Relaxed point defects in TiGeGa2Li2O8 (R3)

Each is one defect in a periodic cell, named by the atoms that it adds and removes. Nearby atoms may have rearranged, and its site needn't be the most stable one. Unless it was free, the lattice is the bulk crystal's, which may come from another functional.

One interstitial H atom (Ga12Ge6HLi12O48Ti6, charge +1), loosely relaxed in HSE06:
85
Lattice="7.0259 -4.0564 6.2604 -7.0259 -4.0564 6.2604 0 -8.1128 -6.2604" pbc="T T T"
O -2.161 -9.562 -4.018
O 2.349 -9.272 -4.005
Li -1.614 -10.379 -2.354
O -2.331 -7.117 -2.354
O 0.321 -10.645 -2.326
Li 2.81 -8.374 -2.32
O 1.985 -6.579 -2.337
Li -1.168 -5.533 -2.34
Ga 1.224 -10.694 -0.72
O -2.068 -9.502 -0.662
Ga -2.834 -7.814 -0.736
Ga 1.609 -5.797 -0.713
O 2.294 -9.209 -0.637
O -0.212 -5.523 -0.628
O -2.364 -12.053 0.448
O 4.614 -8.119 0.7
Ga -4.264 -12.392 0.779
O 0.12 -10.71 0.764
Ge -1.594 -10.383 0.762
Ga 5.753 -9.553 0.751
Ge 2.867 -8.34 0.783
O -2.261 -6.938 0.766
O 2.139 -6.734 0.764
Ge -1.241 -5.5 0.794
O -2.303 -4.095 0.83
Ga -1.631 -2.387 0.763
O 4.688 -11.042 0.875
O -4.865 -10.69 0.886
O 0.194 -2.592 0.899
O 6.848 -9.564 2.217
Ti 4.164 -11.948 2.347
O -2.137 -9.731 2.29
O 2.419 -9.143 2.298
O -0.32 -5.492 2.317
O 2.382 -12.229 2.409
Li 1.209 -10.698 2.368
Ti -5.42 -9.781 2.363
O -4.758 -8.11 2.415
Li -2.857 -7.844 2.351
Li 1.651 -5.8 2.361
O 2.371 -4.006 2.405
Ti 1.243 -2.609 2.366
O -0.192 -13.708 2.491
O 4.92 -5.51 2.486
O -4.635 -5.179 2.514
O -2.295 -12.233 3.755
Ge -1.237 -13.641 3.907
Ga -1.626 -10.534 3.898
Ga 2.911 -8.329 3.884
O 4.72 -8.045 3.873
Ge 5.399 -6.421 3.911
Ga -1.225 -5.566 3.9
O 0.193 -10.689 4.01
O -2.35 -6.999 4.007
O 2.147 -6.661 4.018
Ge -4.189 -4.298 3.951
O -2.402 -4.113 4.208
O -0.322 -13.608 5.421
O -2.169 -9.58 5.353
O 2.363 -9.265 5.358
O 4.935 -5.635 5.433
O -0.169 -5.542 5.385
Li 1.638 -13.879 5.485
O 2.375 -12.099 5.543
Ti 1.253 -10.685 5.481
O -4.649 -8.183 5.534
Ti -2.872 -7.92 5.482
Li -5.863 -6.688 5.491
Ti 1.634 -5.755 5.492
O -4.69 -5.09 5.452
O 2.281 -4.074 5.546
Li 4.202 -3.805 5.484
H -2.33 -4.021 5.634
O -2.346 -7.142 7.047
O 0.346 -10.574 7.055
Li -1.627 -10.416 7.058
Li 2.817 -8.381 7.056
O 2.013 -6.594 7.06
Li -1.125 -5.64 7.076
Ga 1.21 -10.669 8.672
Ga -2.827 -7.879 8.67
Ga 1.638 -5.788 8.67
O 0.13 -10.647 10.146
O -2.282 -6.945 10.149
O 2.197 -6.722 10.154

One interstitial H atom (Ga12Ge6HLi12O48Ti6, atomic moments summing to 0.6 μB), loosely relaxed in HSE06:
85
Lattice="7.0259 -4.0564 6.2604 -7.0259 -4.0564 6.2604 0 -8.1128 -6.2604" pbc="T T T"
O -2.147 -9.546 -4.01
O 2.331 -9.271 -3.995
Li -1.608 -10.374 -2.354
O 0.318 -10.646 -2.326
Li 2.813 -8.378 -2.326
O 1.984 -6.591 -2.336
Li -1.168 -5.525 -2.34
Ga 1.227 -10.699 -0.72
O -2.062 -9.495 -0.683
Ga -2.837 -7.816 -0.734
Ga 1.606 -5.802 -0.714
O 2.313 -9.217 -0.645
O -0.217 -5.532 -0.634
O -2.358 -12.072 0.44
Ga 5.763 -9.553 0.75
O 4.618 -8.122 0.715
Ga -4.265 -12.404 0.771
O 0.137 -10.697 0.767
Ge -1.595 -10.376 0.764
Ge 2.871 -8.35 0.783
O -2.287 -6.921 0.769
O 2.144 -6.741 0.763
Ge -1.242 -5.497 0.797
O -2.304 -4.087 0.82
Ga -1.631 -2.381 0.767
O 4.69 -11.04 0.875
O -4.882 -10.696 0.883
O 0.195 -2.596 0.894
O 6.849 -9.565 2.227
O -2.15 -9.702 2.296
O 2.416 -9.152 2.301
O -0.309 -5.505 2.315
O 2.386 -12.22 2.404
Ti 4.165 -11.935 2.355
Li 1.202 -10.702 2.37
Ti -5.416 -9.787 2.365
O -4.761 -8.112 2.418
Li -2.865 -7.835 2.355
Li 1.656 -5.801 2.357
O 2.373 -4.01 2.41
Ti 1.24 -2.616 2.368
O -0.192 -13.705 2.478
O 4.918 -5.513 2.484
O -4.648 -5.176 2.495
O -2.298 -12.231 3.782
Ge -1.23 -13.635 3.904
O 4.683 -11.144 3.911
Ga -1.639 -10.521 3.892
Ga 2.908 -8.334 3.884
O 4.716 -8.047 3.875
Ge 5.393 -6.421 3.915
Ga -1.223 -5.566 3.903
Ge -4.188 -4.3 3.943
O 0.188 -10.696 4.012
O -2.348 -7.004 4.01
O 2.16 -6.658 4.007
O -2.396 -4.107 4.196
O -0.31 -13.615 5.423
O -2.165 -9.574 5.371
O 2.344 -9.256 5.363
O -0.154 -5.561 5.39
O 4.937 -5.622 5.435
O -4.706 -5.104 5.442
Li 1.645 -13.878 5.484
O 2.366 -12.093 5.54
Ti 1.239 -10.684 5.484
O -4.653 -8.188 5.544
Ti -2.875 -7.918 5.49
Li -5.865 -6.692 5.488
Ti 1.65 -5.761 5.49
O 2.293 -4.078 5.535
Li 4.205 -3.797 5.486
H -2.329 -4.028 5.641
O 0.328 -10.586 7.057
Li -1.636 -10.418 7.058
Li 2.824 -8.382 7.053
O -2.34 -7.137 7.051
O 2.04 -6.595 7.06
Li -1.121 -5.638 7.068
Ga 1.206 -10.67 8.671
Ga -2.824 -7.875 8.672
Ga 1.642 -5.786 8.667
O 0.122 -10.667 10.145
O -2.275 -6.947 10.153
O 2.193 -6.717 10.155

One interstitial H atom (Ga12Ge6HLi12O48Ti6, charge -1), loosely relaxed in HSE06:
85
Lattice="7.0259 -4.0564 6.2604 -7.0259 -4.0564 6.2604 0 -8.1128 -6.2604" pbc="T T T"
O 2.325 -9.305 -4.038
O -0.176 -5.554 -4.042
Li 2.831 -8.415 -2.353
Li -1.211 -5.546 -2.379
Li -1.648 -10.567 -2.347
O 0.337 -10.566 -2.343
O -2.325 -7.169 -2.334
O 2.018 -6.599 -2.34
Ga 1.194 -10.678 -0.726
Ga -2.787 -7.871 -0.695
Ga 1.57 -5.841 -0.72
O -0.253 -5.643 -0.717
O -2.1 -9.583 -0.64
O 2.306 -9.206 -0.642
O -2.337 -4.077 0.578
Ga 5.77 -9.57 0.747
O 4.627 -8.133 0.708
Ge -1.237 -5.45 0.736
Ga -1.646 -2.388 0.723
Ga -4.127 -12.429 0.757
O -2.315 -12.122 0.766
O 0.121 -10.67 0.764
Ge -1.636 -10.499 0.789
Ge 2.876 -8.354 0.784
O -2.258 -6.909 0.785
O 2.149 -6.749 0.765
O 0.177 -2.512 0.848
O 4.689 -11.05 0.894
O -4.863 -10.741 0.891
O -0.25 -5.182 2.156
O -2.173 -1.481 2.223
Ti -5.409 -9.826 2.347
O -2.108 -9.687 2.293
O 2.422 -9.156 2.298
Li 1.615 -5.776 2.347
Ti 1.212 -2.628 2.336
O 2.388 -12.262 2.436
Ti 4.166 -11.984 2.362
Li 1.198 -10.726 2.352
O -4.776 -8.142 2.373
Li -2.852 -7.844 2.386
O 2.385 -3.999 2.444
O -0.137 -13.741 2.516
O 4.95 -5.475 2.461
O -4.728 -5.157 2.472
H -0.396 -7.332 3.473
O 4.69 -8.037 3.801
Ga -1.089 -5.891 3.795
O -2.254 -4.287 3.826
Ge -1.199 -13.622 3.911
O -2.265 -12.22 3.857
Ga -1.63 -10.488 3.889
Ga 2.87 -8.299 3.881
Ge 5.382 -6.419 3.881
Ge -3.996 -4.408 3.903
O 0.191 -10.748 4.012
O 2.196 -6.605 4.018
O -2.759 -6.882 4.079
O -2.188 -9.519 5.324
O 2.32 -9.267 5.332
O -0.282 -13.645 5.433
O 4.936 -5.601 5.392
O -0.124 -5.48 5.392
O -4.631 -5.085 5.426
Li 1.724 -13.959 5.461
O 2.406 -12.118 5.549
Ti 1.259 -10.724 5.471
Ti -2.992 -7.883 5.513
Li -5.861 -6.613 5.467
Ti 1.638 -5.71 5.5
Li 4.198 -3.778 5.479
O -4.761 -8.21 5.631
O 2.298 -4.022 5.569
O 0.329 -10.625 7.033
Li -1.641 -10.395 7.019
Li 2.796 -8.385 7.035
Li -1.148 -5.55 7.038
O -2.369 -7.102 7.058
O 2.046 -6.588 7.052
Ga 1.209 -10.685 8.656
Ga -2.824 -7.842 8.673
Ga 1.7 -5.866 8.702
O 0.109 -10.697 10.123
O 2.352 -6.796 10.138
O -2.262 -6.918 10.155
